Relaxed crystal structures

Ti3ReRh2 (P-3m1), relaxed in r2SCAN:
{"group": "P-3m1", "cell": {"a": 4.371, "c": 5.349}, "sites": [["Re", "1a", 0, 0, 0], ["Rh", "2d", "1/3", "2/3", 0.3379], ["Ti", "1b", 0, 0, 0.5], ["Ti", "2d", "1/3", "2/3", 0.8396]]}
